FrIrF6 (R-3)

FrIrF6 was derived from FrRhF6 (R-3; itself a constructed crystal) by replacing Rh by Ir.

Structure relaxed by r2SCAN in our DFT code. Relaxed separately: the hybrid HSE06 (our DFT code) and PBEsol (our DFT code).

Computing times, on virtual CPUs of a shared Intel Xeon server
Method | k-points | One run
r2SCAN (our DFT code) | 7×7×7 | 3.4 min on 1 CPU
PBEsol (our DFT code) | 7×7×7 | 2 min on 1 CPU
r2SCAN+rVV10 (our DFT code) | 7×7×7 | 1.8 min on 1 CPU
HSE06 (our DFT code) | 3×3×3 | 94 s on 2 CPUs
One run is the wall time to compute the 8-atom cell from scratch, at fixed geometry with those k-points, plus any analysis of its bands, orbitals and charges, which differs between methods. Semilocal runs correct the energies, forces and stresses of HSE06 (our DFT code) for a coarse k-mesh, and a single run's time leaves them out.

Spin-orbit coupling is left out of the properties listed below, though the crystal holds Ir. The HSE06 k-mesh is coarse, which can put its gap about 0.05 eV off. The density of states is a broadened average over interpolated bands, and can be 20% or more from the value at the Fermi level itself. Bulk FrIrF6 was computed with parallel spins. At its relaxed geometry under PBEsol, the lower of two antiparallel starts ends within 15 meV per magnetic atom, so the true order is left open.

data_FrIrF6
_symmetry_space_group_name_H-M 'R-3'
_symmetry_Int_Tables_number 148
_cell_length_a 7.968
_cell_length_b 7.968
_cell_length_c 8.083
_cell_angle_alpha 90
_cell_angle_beta 90
_cell_angle_gamma 120
loop_
_atom_site_label
_atom_site_fract_x
_atom_site_fract_y
_atom_site_fract_z
F1 0.2134 0.0436 0.3672
Ir1 0 0 0.5
Fr1 0 0 0

At 0 K, r2SCAN finds it unstable, with imaginary vibration at the zone centre (down to 142i cm⁻¹), though PBEsol finds no imaginary vibration at the zone centre.

Property | r2SCAN | HSE06 | PBEsol
Band gap (eV) | 0.36 | 1.93 | 0.00
Formation energy (eV/atom) | −2.142 | −2.029 | −1.938
Spin moment per atom (μB) | 0.25 | 0.25 | 0.25
Volume per atom (Å³) | 18.52 | 20.62 | 18.93
Bulk modulus (GPa) | n/a | n/a | 9
Density of states at E_F (states/eV per atom) | n/a | n/a | 0.99

In r2SCAN the valence edge is mainly Ir d and F p; the conduction edge is mainly Ir d and F p. In VASP, PBEsol gives a volume per atom of 18.47 Å³ (while in our DFT code it gives 18.93 Å³).